Relaxed point defects in InNbO3 (R-3)

Each is one defect in a periodic cell, named by the atoms that it adds and removes. Nearby atoms may have rearranged, and its site needn't be the most stable one. Unless it was free, the lattice is the bulk crystal's, which may come from another functional.

One Nb vacancy (In12Nb11O36, charge -5), loosely relaxed in r2SCAN+rVV10:
59
Lattice="5.2734 -9.1338 0 -2.6367 -7.6115 6.9787 -7.9101 -1.5223 -6.9787" pbc="T T T"
O -4.272 -7.773 -5.844
O -6.893 -3.192 -5.841
In -2.653 -10.558 -4.469
In -5.188 -6.006 -4.49
In 0.021 -9.17 -2.569
In -5.291 -9.012 -2.558
In -2.599 -13.73 -2.544
In -2.62 -4.616 -2.514
O -3.619 -12.204 -1.28
O -0.769 -10.76 -1.219
O -3.487 -9.065 -1.245
O -3.621 -15.388 -1.142
O -6.066 -13.671 -1.096
O -6.168 -10.767 -1.149
O -8.593 -9.118 -1.075
O 1.923 -9.141 -1.082
O -0.975 -7.523 -1.109
O -6.277 -7.381 -1.134
O 1.648 -6.3 -1.072
O -3.552 -6.229 -1.12
O -6.045 -4.545 -1.089
O -0.68 -4.543 -1.095
O -3.557 -2.979 -1.115
O -0.958 -1.673 -1.058
Nb -5.293 -15.12 -0.148
Nb -7.79 -10.721 -0.084
Nb 2.524 -10.747 -0.12
Nb -5.133 -6.021 -0.073
Nb -4.914 -11.984 -0.001
Nb -0.375 -12.03 0.044
Nb -2.66 -8.017 0.001
Nb -0.133 -6.117 -0.043
Nb -7.874 -7.597 0.097
Nb 2.616 -7.618 0.147
Nb 0.02 -3.011 0.147
O 0.732 -13.684 1.04
O -6.94 -12.045 1.025
O -4.284 -16.523 1.103
O -1.608 -15.399 1.135
O -4.537 -13.67 1.051
O 0.938 -10.849 1.099
O -7.182 -9.15 1.107
O 3.306 -9.16 1.125
O -4.304 -7.497 1.066
O -1.691 -6.204 1.071
O 0.744 -4.572 1.096
O -1.673 -2.887 1.137
O -1.757 -12.186 1.22
O -4.434 -10.665 1.162
O -1.773 -9.088 1.185
O 0.941 -7.434 1.158
In -2.723 -4.615 2.436
In -2.674 -13.747 2.535
In -0.025 -9.204 2.547
In -5.236 -9.087 2.519
In -0.062 -12.258 4.502
In -2.601 -7.634 4.541
O 1.638 -15.068 5.894
O -0.999 -10.462 5.857

One interstitial O atom (In12Nb12O37, charge -2), loosely relaxed in r2SCAN+rVV10:
61
Lattice="5.2734 -9.1338 0 -2.6367 -7.6115 6.9787 -7.9101 -1.5223 -6.9787" pbc="T T T"
O -6.841 -3.363 -5.76
O -4.301 -7.879 -5.743
In -5.384 -5.241 -3.953
In -1.836 -10.921 -3.914
O -5.236 -3.023 -3.024
In -3.021 -13.823 -2.609
In -5.249 -9.15 -2.595
In 0.166 -8.695 -2.593
In -2.35 -4.813 -2.612
O -1.076 -10.569 -1.324
O -3.643 -6.322 -1.269
O -6.159 -4.746 -1.318
O -3.325 -2.949 -1.297
O -3.665 -11.963 -1.243
O 2.058 -9.114 -1.209
O -3.68 -15.422 -1.093
O -6.271 -10.83 -1.131
O -8.62 -9.152 -1.098
O -3.427 -9.145 -1.073
O -6.233 -7.514 -1.095
O -0.991 -7.368 -1.115
O -0.637 -4.572 -1.094
O -6.007 -13.744 -0.989
Nb 0.006 -12.167 -0.98
O 1.646 -6.28 -1.022
O -0.903 -1.605 -1.028
Nb -5.232 -12.171 -0.123
Nb -7.9 -7.593 -0.123
Nb -2.694 -7.616 -0.146
Nb -0.001 -3.033 -0.075
Nb 2.654 -7.655 -0.025
Nb -7.89 -10.652 0.095
Nb -2.572 -10.677 0.097
Nb 2.572 -10.692 0.098
Nb -5.263 -6.02 0.053
Nb -0.002 -6.078 0.239
Nb -5.298 -15.256 0.315
O 0.771 -10.839 0.645
O -1.571 -12.17 0.677
O -4.499 -4.403 0.653
O -1.646 -15.332 1.075
O -4.482 -13.676 1.115
O -4.175 -10.972 1.131
O -1.908 -9.134 1.074
O -4.208 -7.243 1.115
O -1.723 -6.225 1.112
O -1.699 -2.9 1.111
O -4.187 -16.509 1.221
O -6.792 -11.842 1.207
O 3.038 -9.184 1.216
O -7.351 -9.105 1.18
O 0.907 -7.515 1.15
O 0.599 -4.546 1.197
In -2.483 -13.549 2.359
In 0.059 -9.336 2.39
In -2.852 -4.568 2.369
In -5.897 -9.626 3.013
In 0.013 -12.256 4.527
In -2.679 -7.577 4.47
O -0.941 -10.526 5.901
O 1.711 -15.094 5.995

One interstitial Nb atom (In12Nb13O36, charge +5), loosely relaxed in r2SCAN+rVV10:
61
Lattice="5.2734 -9.1338 0 -2.6367 -7.6115 6.9787 -7.9101 -1.5223 -6.9787" pbc="T T T"
O -4.338 -7.802 -5.765
O -6.918 -3.271 -5.795
In -5.472 -6.179 -4.326
In -2.554 -10.591 -4.236
In -2.664 -4.476 -3.913
In -2.629 -13.75 -2.554
In -5.326 -9.133 -2.598
In 0.053 -9.079 -2.516
O -3.558 -6.207 -1.21
O -0.742 -4.567 -1.197
O -3.568 -2.913 -1.21
O -5.986 -13.769 -1.092
O -3.588 -11.997 -1.13
O -6.308 -10.811 -1.114
O -0.991 -10.768 -1.106
O -3.397 -9.187 -1.082
O -6.248 -7.405 -1.092
O 1.634 -6.284 -1.066
O -3.653 -15.339 -1.022
O 1.952 -9.176 -1.018
O -8.618 -9.145 -1.035
O -0.932 -7.542 -1.011
O -6.043 -4.564 -1.042
O -0.904 -1.582 -0.958
Nb -2.628 -4.558 -0.711
Nb -5.298 -12.21 -0.261
Nb -0.1 -12.11 -0.118
Nb -2.637 -7.751 -0.085
Nb -7.972 -7.602 -0.108
Nb 2.703 -7.598 -0.053
Nb 0.151 -2.977 -0.095
Nb -5.372 -6.116 0.116
Nb -2.704 -10.702 0.175
Nb -7.834 -10.606 0.232
Nb 2.659 -10.566 0.191
Nb 0.072 -6.178 0.165
Nb -5.272 -15.204 0.276
O -1.849 -5.946 0.798
O -4.201 -4.574 0.775
O -1.855 -3.228 0.784
O -1.614 -12.041 1.143
O 0.983 -10.906 1.117
O -4.263 -7.405 1.094
O 0.642 -4.564 1.101
O -4.236 -16.539 1.222
O -1.627 -15.36 1.203
O -4.681 -13.613 1.209
O -6.806 -11.947 1.209
O -4.301 -10.945 1.193
O -7.184 -9.077 1.167
O -1.992 -9.118 1.157
O 3.308 -9.138 1.242
O 0.952 -7.441 1.222
In -2.541 -13.75 2.718
In 0 -9.264 2.688
In -5.314 -8.831 2.677
In -2.604 -4.59 2.764
In 0.014 -12.268 4.394
In -2.622 -7.629 4.462
O -0.895 -10.528 5.889
O 1.691 -15.058 5.962

One interstitial Nb atom (In12Nb13O36, charge +4, atomic moments summing to 0.9 μB), loosely relaxed in r2SCAN+rVV10:
61
Lattice="5.2734 -9.1338 0 -2.6367 -7.6115 6.9787 -7.9101 -1.5223 -6.9787" pbc="T T T"
O -4.345 -7.803 -5.773
O -6.921 -3.278 -5.794
In -2.574 -10.606 -4.263
In -5.469 -6.172 -4.348
In -2.643 -4.446 -3.902
In -5.284 -9.115 -2.579
In -2.626 -13.755 -2.541
In 0.026 -9.06 -2.537
O -3.61 -6.197 -1.21
O -0.752 -4.56 -1.184
O -3.563 -2.927 -1.198
O -5.997 -13.759 -1.087
O -3.574 -12.027 -1.129
O -6.295 -10.797 -1.108
O -0.978 -10.757 -1.126
O -3.365 -9.182 -1.085
O 1.961 -9.181 -1.051
O -0.959 -7.487 -1.093
O -6.255 -7.431 -1.093
O 1.627 -6.289 -1.059
O -3.655 -15.346 -1.022
O -8.625 -9.147 -1.024
O -6.054 -4.567 -1.04
O -0.893 -1.603 -0.972
Nb -2.635 -4.591 -0.677
Nb -5.274 -12.193 -0.259
Nb -0.111 -12.104 -0.114
Nb -7.975 -7.601 -0.092
Nb 2.69 -7.607 -0.07
Nb 0.153 -3.012 -0.089
Nb -2.603 -7.737 -0.021
Nb -5.364 -6.129 0.094
Nb -7.834 -10.617 0.234
Nb -2.688 -10.644 0.151
Nb 2.664 -10.58 0.164
Nb 0.039 -6.233 0.171
Nb -5.288 -15.197 0.267
O -1.871 -5.908 0.82
O -4.219 -4.572 0.791
O -1.844 -3.205 0.816
O -1.606 -12.036 1.14
O 0.986 -10.894 1.109
O -4.275 -7.406 1.116
O 0.658 -4.583 1.09
O -4.255 -16.541 1.218
O -1.634 -15.368 1.191
O -4.675 -13.617 1.2
O -6.815 -11.954 1.207
O -4.302 -10.936 1.167
O -7.199 -9.082 1.18
O -1.938 -9.139 1.211
O 3.318 -9.146 1.216
O 0.952 -7.488 1.216
In -2.533 -13.724 2.688
In 0.026 -9.301 2.704
In -5.325 -8.825 2.681
In -2.629 -4.53 2.786
In 0.011 -12.27 4.419
In -2.611 -7.632 4.476
O 1.688 -15.054 5.949
O -0.885 -10.529 5.894

One interstitial In atom (In13Nb12O36, charge +3), loosely relaxed in r2SCAN+rVV10:
61
Lattice="5.2734 -9.1338 0 -2.6367 -7.6115 6.9787 -7.9101 -1.5223 -6.9787" pbc="T T T"
O -4.344 -7.708 -5.891
O -6.948 -3.274 -5.928
In -2.65 -10.692 -4.456
In -5.312 -6.104 -4.454
In -0.008 -9.371 -2.573
In -5.269 -9.231 -2.586
In -2.746 -4.497 -2.611
In -2.52 -13.502 -2.121
O -0.954 -7.429 -1.294
O -3.711 -6.327 -1.286
O -0.677 -4.543 -1.275
O 1.99 -9.098 -1.171
O 1.688 -6.165 -1.192
O -0.969 -1.586 -1.236
O -5.856 -13.679 -1.072
O -6.232 -10.809 -1.083
O -3.329 -9.244 -1.117
O -8.692 -9.14 -1.101
O -6.266 -7.51 -1.134
O -3.546 -15.26 -1.003
O -3.507 -12.038 -0.958
O -0.987 -10.925 -0.999
O -5.98 -4.542 -1.029
O -3.602 -2.847 -1.01
Nb -2.631 -7.642 -0.361
Nb 0.024 -3.002 -0.362
Nb 2.674 -7.539 -0.208
Nb -5.254 -12.125 -0.063
Nb -7.963 -7.621 -0.086
Nb -5.335 -6.155 -0.01
Nb -0.006 -6.094 -0.042
Nb 0.083 -12.157 0.102
Nb 2.628 -10.545 0.112
Nb -5.252 -15.139 0.238
Nb -7.901 -10.669 0.16
Nb -2.566 -10.639 0.297
O -1.673 -6.302 0.937
O 0.984 -7.392 1.006
O -1.538 -2.707 1.022
O -4.302 -16.597 1.145
O -1.631 -15.48 1.122
O -6.925 -12.03 1.138
O -7.229 -9.131 1.112
O -1.9 -9.017 1.065
O 3.36 -9.019 1.07
O -4.162 -7.311 1.11
O 0.476 -4.51 1.089
O 0.674 -13.771 1.167
O -4.603 -13.649 1.243
O -4.297 -10.783 1.185
O 0.994 -10.686 1.173
O -1.562 -11.934 1.336
In -0.03 -8.898 2.529
In -3.18 -5.753 2.5
In -2.577 -13.748 2.649
In -5.284 -9.103 2.556
In -1.076 -3.971 2.674
In 0.197 -12.157 4.382
In -2.628 -7.59 4.629
O -0.899 -10.482 5.782
O 1.748 -15.003 5.87

One interstitial In atom (In13Nb12O36, charge +1), loosely relaxed in r2SCAN+rVV10:
61
Lattice="5.2734 -9.1338 0 -2.6367 -7.6115 6.9787 -7.9101 -1.5223 -6.9787" pbc="T T T"
O -6.864 -3.179 -5.861
O -4.217 -7.742 -5.821
In -2.554 -10.61 -4.419
In -5.201 -6.01 -4.448
In -2.599 -13.688 -2.596
In -5.173 -9.162 -2.621
In 0.02 -9.104 -2.464
In -2.5 -4.483 -2.543
O -6.2 -7.41 -1.259
O -3.536 -11.96 -1.181
O -6.212 -10.792 -1.166
O -3.474 -6.202 -1.229
O -5.887 -4.474 -1.223
O -3.554 -15.355 -1.104
O -5.903 -13.704 -1.118
O -0.895 -10.757 -1.087
O -8.542 -9.097 -1.078
O -3.273 -9.084 -1.103
O -0.886 -7.407 -1.069
O 1.732 -6.228 -1.084
O -0.634 -4.543 -1.106
O -3.521 -2.848 -1.07
O -0.92 -1.629 -1.103
O 1.984 -9.112 -1.045
Nb -5.178 -6.043 -0.276
Nb -5.226 -12.132 -0.167
Nb 2.716 -7.585 -0.056
Nb -7.831 -7.549 -0.067
Nb 0.088 -3.015 -0.133
Nb 0.095 -12.14 -0.004
Nb -2.574 -10.627 0.008
Nb -2.557 -7.594 0.001
Nb -5.196 -15.181 0.14
Nb -7.85 -10.602 0.11
Nb 2.726 -10.629 0.137
Nb 0.087 -6.062 0.122
O -1.484 -15.389 1.035
O 0.704 -13.713 1.049
O -4.227 -7.302 1.038
O -4.495 -13.63 1.086
O -6.832 -11.972 1.092
O -1.615 -11.996 1.098
O -4.238 -10.82 1.074
O -7.085 -9.093 1.098
O -1.89 -9.096 1.12
O 3.414 -9.097 1.15
O -1.596 -6.2 1.147
O 0.792 -4.505 1.095
O -1.556 -2.86 1.124
O -4.17 -16.53 1.151
O 1.039 -10.807 1.167
O 1.067 -7.394 1.17
In -2.487 -4.494 2.538
In -2.711 -13.476 2.558
In -5.248 -9.337 2.561
In 0.034 -9.077 2.603
In -0.058 -15.299 3.04
In 0.1 -12.141 4.437
In -2.524 -7.56 4.478
O -0.89 -10.444 5.845
O 1.751 -15.035 5.913

One interstitial In atom (In13Nb12O36, charge +2, atomic moments summing to 0.7 μB), loosely relaxed in r2SCAN+rVV10:
61
Lattice="5.2734 -9.1338 0 -2.6367 -7.6115 6.9787 -7.9101 -1.5223 -6.9787" pbc="T T T"
O -4.262 -7.767 -5.907
O -6.919 -3.184 -5.874
In -2.597 -10.487 -4.605
In -5.169 -6.13 -4.447
In -1.972 -12.546 -2.579
In -5.177 -9.286 -2.613
In 0.043 -9.211 -2.483
In -2.64 -4.458 -2.525
O -3.727 -15.556 -1.291
O -3.629 -6.274 -1.272
O -5.96 -13.72 -1.186
O -6.251 -10.834 -1.161
O -8.646 -9.246 -1.167
O -6.218 -7.546 -1.241
O -5.846 -4.479 -1.169
O -3.556 -11.946 -1.112
O -1.024 -10.973 -1.073
O -3.326 -9.194 -1.095
O -0.935 -7.444 -1.129
O 1.623 -6.196 -1.073
O -0.72 -4.564 -1.081
O -1.003 -1.652 -1.096
O 1.916 -9.151 -1.027
O -3.545 -2.88 -0.906
Nb -7.946 -7.654 -0.261
Nb -5.25 -12.192 -0.201
Nb -2.655 -7.612 -0.24
Nb -5.355 -6.099 -0.154
Nb 2.631 -7.577 -0.125
Nb 0.003 -3.034 -0.148
Nb -5.252 -15.217 0.017
Nb -7.877 -10.686 0.142
Nb 0.077 -12.169 0.151
Nb 2.656 -10.616 0.242
Nb -0.027 -6.095 0.153
Nb -2.636 -10.65 0.265
O -1.728 -15.387 0.894
O -4.277 -16.62 1.038
O -4.506 -13.72 1.001
O -7.199 -9.115 1.042
O -6.876 -12.063 1.08
O -4.343 -10.829 1.128
O -1.949 -9.073 1.115
O 3.404 -9.035 1.145
O -4.253 -7.284 1.066
O -1.713 -6.314 1.098
O 0.577 -13.78 1.157
O 0.955 -10.721 1.236
O 0.99 -7.404 1.162
O 0.535 -4.521 1.236
O -1.529 -2.724 1.24
O -1.645 -12.002 1.263
In -2.654 -13.836 2.497
In -5.315 -9.024 2.481
In -0.078 -8.962 2.625
In -3.278 -5.593 2.625
In -0.926 -3.942 3.164
In -0.025 -12.222 4.411
In -2.654 -7.75 4.552
O 1.628 -15.085 5.812
O -0.956 -10.541 5.886

O in place of one Nb atom (In12Nb11O37, charge -1), loosely relaxed in r2SCAN+rVV10:
60
Lattice="5.2734 -9.1338 0 -2.6367 -7.6115 6.9787 -7.9101 -1.5223 -6.9787" pbc="T T T"
O -4.29 -7.769 -5.855
O -6.975 -3.194 -5.941
In -2.681 -10.595 -4.662
In -5.413 -6.202 -4.55
In -2.666 -4.713 -2.561
In -2.639 -13.627 -2.464
In -5.295 -9.169 -2.377
In 0.134 -9.081 -2.41
O -0.769 -10.694 -1.292
O -0.618 -4.583 -1.251
O -3.49 -9.153 -1.157
O -8.543 -9.143 -1.174
O 1.964 -9.126 -1.167
O -6.226 -7.479 -1.195
O 1.709 -6.26 -1.165
O -5.974 -4.576 -1.18
O -3.593 -2.929 -1.161
O -0.961 -1.658 -1.19
O -3.586 -15.284 -1.116
O -3.608 -12.184 -1.077
O -0.917 -7.6 -1.14
O -3.518 -6.353 -1.093
O -5.966 -13.594 -0.986
O -6.063 -10.669 -0.875
Nb -7.923 -7.601 -0.158
Nb 0.03 -3.044 -0.168
Nb -0.323 -12.029 -0.066
Nb 2.56 -10.783 -0.086
Nb 2.695 -7.61 -0.072
Nb -5.099 -6.029 -0.087
Nb -5.283 -15.048 0.038
Nb -2.622 -8.053 0.035
Nb -0.084 -6.132 -0.046
Nb -7.822 -10.754 0.122
Nb -4.872 -11.925 0.205
O -4.288 -16.556 1.045
O 0.796 -13.689 0.973
O 0.935 -10.791 1.048
O 3.321 -9.152 1.039
O -1.692 -6.18 0.958
O 0.696 -4.563 1.008
O -1.652 -2.928 0.998
O -1.516 -15.557 1.094
O -7.04 -12.169 1.086
O -7.387 -9.118 1.146
O -4.289 -7.532 1.107
O 1.015 -7.397 1.08
O -4.501 -13.673 1.23
O -1.639 -12.377 1.157
O -1.591 -8.989 1.247
O -3.708 -10.875 1.403
O -5.079 -10.599 1.953
In -2.644 -4.586 2.337
In -2.51 -13.952 2.432
In 0.241 -9.084 2.406
In -5.74 -8.475 2.461
In -2.583 -7.562 4.496
In 0.155 -12.176 4.557
O -0.905 -10.456 5.8
O 1.72 -15.001 5.863

O in place of one Nb atom (In12Nb11O37, charge -3), loosely relaxed in r2SCAN+rVV10:
60
Lattice="5.2734 -9.1338 0 -2.6367 -7.6115 6.9787 -7.9101 -1.5223 -6.9787" pbc="T T T"
O -4.269 -7.781 -5.87
O -6.92 -3.194 -5.896
In -2.597 -10.502 -4.591
In -5.257 -6.081 -4.517
In -2.567 -4.754 -2.565
In -2.652 -13.59 -2.529
In -5.149 -9.163 -2.5
In 0.06 -9.082 -2.439
O -3.606 -15.315 -1.183
O -0.733 -10.715 -1.248
O -8.575 -9.124 -1.174
O -6.238 -7.425 -1.217
O -5.988 -4.553 -1.185
O -0.607 -4.564 -1.184
O -3.528 -2.963 -1.204
O -3.632 -12.145 -1.11
O -3.431 -9.15 -1.125
O 1.919 -9.143 -1.112
O -0.915 -7.559 -1.103
O -3.519 -6.313 -1.146
O 1.678 -6.307 -1.123
O -0.942 -1.655 -1.148
O -5.977 -13.587 -1.048
O -6.049 -10.636 -0.913
Nb -5.296 -15.096 -0.112
Nb 2.538 -10.788 -0.109
Nb -7.897 -7.586 -0.121
Nb -5.113 -6.035 -0.138
Nb 0.045 -3.004 -0.055
Nb -0.32 -12.06 -0.033
Nb -7.793 -10.71 0.011
Nb -2.604 -8.018 0.04
Nb -0.064 -6.098 -0.006
Nb 2.653 -7.633 0.053
Nb -4.906 -11.962 0.183
O 0.794 -13.692 0.942
O -4.275 -16.516 1.017
O -7.031 -12.161 0.974
O 3.387 -9.169 1.043
O -1.674 -6.179 1.014
O 0.748 -4.554 1.047
O -1.647 -2.922 1.029
O -1.557 -15.478 1.076
O 0.967 -10.86 1.062
O -7.327 -9.094 1.121
O -4.299 -7.487 1.066
O 1.004 -7.414 1.139
O -4.553 -13.716 1.158
O -1.641 -12.374 1.185
O -1.707 -9.025 1.27
O -3.703 -11.064 1.489
O -5.088 -10.642 1.891
In -2.645 -13.902 2.433
In -2.694 -4.584 2.362
In -5.624 -8.503 2.529
In 0.064 -9.13 2.563
In 0.063 -12.268 4.518
In -2.649 -7.621 4.477
O 1.66 -15.016 5.831
O -0.942 -10.414 5.787

O in place of one Nb atom (In12Nb11O37, charge -7), loosely relaxed in r2SCAN+rVV10:
60
Lattice="5.2734 -9.1338 0 -2.6367 -7.6115 6.9787 -7.9101 -1.5223 -6.9787" pbc="T T T"
O -4.279 -7.764 -5.768
O -7.022 -3.113 -5.802
O -4.548 -4.379 -5.583
In -2.586 -10.505 -4.498
In -5.395 -6.102 -4.327
In -5.062 -9.641 -2.69
In -2.631 -13.457 -2.578
In -2.556 -4.649 -2.555
In -0.005 -9.159 -2.494
O -4.285 -11.784 -2.214
O -3.384 -9.084 -1.253
O -3.462 -2.949 -1.258
O -6.304 -7.338 -1.177
O -5.881 -4.54 -1.235
O -3.696 -15.395 -1.15
O 1.921 -9.107 -1.076
O -0.929 -7.487 -1.068
O -3.5 -6.221 -1.139
O 1.659 -6.25 -1.051
O -0.632 -4.506 -1.126
O -0.95 -1.613 -1.074
O -6.221 -10.755 -0.962
O -0.683 -10.639 -0.992
O -5.971 -13.544 -0.924
O -8.68 -9.103 -0.936
O -2.644 -12.502 -0.449
Nb -4.562 -12.023 -0.302
Nb -5.138 -6.002 -0.157
Nb 2.398 -10.795 -0.09
Nb -2.624 -7.971 -0.019
Nb -7.871 -7.536 -0.034
Nb -0.086 -6.033 0.027
Nb -5.285 -15.082 0.059
Nb -0.687 -12.109 0.127
Nb 2.626 -7.626 0.124
Nb 0.005 -2.898 0.053
Nb -7.718 -10.72 0.176
O 0.662 -13.615 0.97
O -4.448 -10.71 0.979
O -4.299 -7.467 1.011
O -1.714 -6.149 1.049
O -1.595 -15.322 1.069
O -4.439 -13.616 1.069
O 0.908 -10.852 1.105
O 3.345 -9.149 1.091
O 0.66 -4.511 1.141
O -1.737 -2.888 1.077
O -4.239 -16.401 1.19
O -7.183 -9.051 1.165
O 0.971 -7.376 1.188
O -1.827 -9.007 1.27
O -1.481 -12.009 1.813
In -5.148 -9.134 2.414
In -2.779 -4.548 2.38
In -2.659 -13.781 2.58
In -0.086 -9.325 2.583
In 0.077 -12.146 4.594
In -2.583 -7.531 4.608
O 1.626 -14.966 5.924
O -0.939 -10.434 5.97

O in place of one Nb atom (In12Nb11O37, charge -2, atomic moments summing to 0.7 μB), loosely relaxed in r2SCAN+rVV10:
60
Lattice="5.2734 -9.1338 0 -2.6367 -7.6115 6.9787 -7.9101 -1.5223 -6.9787" pbc="T T T"
O -4.282 -7.777 -5.867
O -6.96 -3.196 -5.927
In -2.643 -10.552 -4.634
In -5.339 -6.154 -4.525
In -2.622 -4.726 -2.553
In -2.649 -13.594 -2.497
In -5.241 -9.156 -2.434
In 0.104 -9.086 -2.419
O -0.754 -10.713 -1.28
O -3.46 -9.156 -1.155
O -8.564 -9.13 -1.176
O -6.234 -7.452 -1.207
O 1.696 -6.294 -1.155
O -5.979 -4.568 -1.177
O -0.612 -4.588 -1.219
O -3.562 -2.952 -1.173
O -0.956 -1.674 -1.181
O -3.599 -15.286 -1.145
O -3.612 -12.161 -1.073
O 1.948 -9.143 -1.149
O -0.913 -7.588 -1.124
O -3.519 -6.338 -1.118
O -5.975 -13.584 -1.012
O -6.059 -10.646 -0.88
Nb -7.92 -7.586 -0.161
Nb -0.32 -12.046 -0.052
Nb 2.56 -10.795 -0.083
Nb -5.103 -6.032 -0.106
Nb 0.039 -3.045 -0.138
Nb -5.29 -15.05 -0.006
Nb -2.613 -8.047 0.028
Nb 2.689 -7.628 -0.048
Nb -0.067 -6.134 -0.007
Nb -7.822 -10.729 0.094
Nb -4.893 -11.919 0.196
O -4.277 -16.521 1.036
O 0.796 -13.695 0.965
O -7.041 -12.155 1.047
O 3.355 -9.166 1.033
O -1.68 -6.191 0.989
O 0.727 -4.566 1.023
O -1.643 -2.931 1.014
O -1.526 -15.534 1.089
O 0.947 -10.823 1.051
O -7.375 -9.1 1.136
O -4.293 -7.522 1.085
O 1.019 -7.415 1.101
O -4.529 -13.675 1.208
O -1.637 -12.375 1.173
O -1.638 -9.021 1.24
O -3.727 -10.897 1.419
O -5.094 -10.603 1.954
In -2.557 -13.937 2.437
In -2.665 -4.591 2.357
In 0.165 -9.115 2.468
In -5.71 -8.467 2.48
In 0.121 -12.212 4.537
In -2.618 -7.592 4.481
O 1.702 -15.006 5.847
O -0.917 -10.441 5.795

O in place of one Nb atom (In12Nb11O37, charge -4, atomic moments summing to 0.8 μB), loosely relaxed in r2SCAN+rVV10:
60
Lattice="5.2734 -9.1338 0 -2.6367 -7.6115 6.9787 -7.9101 -1.5223 -6.9787" pbc="T T T"
O -4.262 -7.739 -5.902
O -6.902 -3.178 -5.876
In -2.613 -10.477 -4.546
In -5.208 -6.044 -4.534
In -2.612 -13.639 -2.562
In -2.617 -4.705 -2.552
In -5.137 -9.116 -2.498
In -0.04 -9.144 -2.482
O -3.585 -15.353 -1.199
O -3.599 -12.16 -1.191
O -0.793 -10.714 -1.198
O -6.229 -7.443 -1.183
O -3.54 -6.32 -1.174
O -6.01 -4.546 -1.152
O -3.55 -2.944 -1.196
O -5.972 -13.604 -1.106
O -6.092 -10.718 -1.052
O -8.574 -9.133 -1.132
O 1.877 -9.125 -1.082
O -0.953 -7.588 -1.07
O 1.648 -6.295 -1.111
O -0.675 -4.557 -1.128
O -0.951 -1.672 -1.133
O -3.507 -9.176 -1.039
Nb -5.278 -15.124 -0.207
Nb 2.54 -10.744 -0.157
Nb -7.764 -10.721 -0.06
Nb -5.111 -6.035 -0.142
Nb -0.31 -12.049 -0.004
Nb -7.867 -7.597 -0.015
Nb -0.106 -6.095 -0.048
Nb -4.872 -11.994 0.108
Nb -2.615 -8.039 0.085
Nb 2.63 -7.603 0.109
Nb 0.037 -2.992 0.073
O -4.436 -4.564 0.935
O -4.285 -16.532 1.02
O -6.995 -12.143 0.978
O -1.569 -15.437 1.079
O -4.53 -13.728 1.078
O 0.968 -10.85 1.07
O -7.25 -9.124 1.113
O 3.383 -9.142 1.051
O -4.272 -7.445 1.101
O -1.675 -6.193 1.055
O 0.745 -4.56 1.061
O -1.665 -2.883 1.076
O -1.614 -12.35 1.227
O 0.985 -7.406 1.16
O -1.698 -9.085 1.268
O -3.661 -11.172 1.484
O -4.967 -10.464 1.513
In -2.714 -4.588 2.376
In -2.69 -13.798 2.494
In 0.076 -9.165 2.571
In -5.502 -8.545 2.612
In 0.007 -12.248 4.493
In -2.583 -7.661 4.499
O 1.64 -15.04 5.825
O -0.979 -10.436 5.821

O in place of one Nb atom (In12Nb11O37, charge -6, atomic moments summing to 0.8 μB), loosely relaxed in r2SCAN+rVV10:
60
Lattice="5.2734 -9.1338 0 -2.6367 -7.6115 6.9787 -7.9101 -1.5223 -6.9787" pbc="T T T"
O -4.294 -7.776 -5.777
O -7.024 -3.097 -5.804
O -4.545 -4.383 -5.6
In -2.601 -10.49 -4.544
In -5.391 -6.094 -4.351
In -5.013 -9.713 -2.685
In -2.625 -13.507 -2.521
In -0.031 -9.136 -2.46
In -2.531 -4.697 -2.528
O -4.249 -11.809 -2.175
O -3.393 -9.071 -1.26
O -3.437 -2.965 -1.274
O -6.297 -7.319 -1.176
O -5.888 -4.529 -1.209
O -3.689 -15.367 -1.147
O 1.902 -9.111 -1.102
O -0.929 -7.482 -1.077
O -3.495 -6.204 -1.112
O 1.662 -6.235 -1.06
O -0.629 -4.5 -1.128
O -0.945 -1.597 -1.075
O -6.204 -10.741 -0.965
O -0.692 -10.66 -1.013
O -8.669 -9.096 -0.964
O -5.97 -13.534 -0.897
O -2.651 -12.523 -0.392
Nb -4.56 -12.029 -0.258
Nb 2.396 -10.803 -0.104
Nb -7.872 -7.535 -0.061
Nb -5.139 -5.997 -0.129
Nb -2.627 -7.964 -0.02
Nb -0.083 -6.026 0.035
Nb 0.006 -2.888 0.044
Nb -5.299 -15.092 0.061
Nb 2.618 -7.63 0.09
Nb -0.693 -12.105 0.15
Nb -7.712 -10.714 0.166
O 0.652 -13.606 0.993
O -4.46 -10.702 1.011
O -4.307 -7.47 1.018
O -1.711 -6.151 1.047
O -1.613 -15.315 1.074
O -4.455 -13.634 1.105
O 0.901 -10.839 1.09
O 3.345 -9.149 1.067
O 0.666 -4.507 1.14
O -1.74 -2.892 1.063
O -4.254 -16.423 1.167
O -7.193 -9.041 1.154
O 0.968 -7.386 1.169
O -1.814 -9.009 1.251
O -1.49 -12.035 1.851
In -5.189 -9.1 2.402
In -2.767 -4.542 2.383
In -2.671 -13.81 2.534
In -0.06 -9.267 2.552
In 0.097 -12.136 4.613
In -2.581 -7.541 4.594
O 1.629 -14.964 5.906
O -0.937 -10.425 5.964
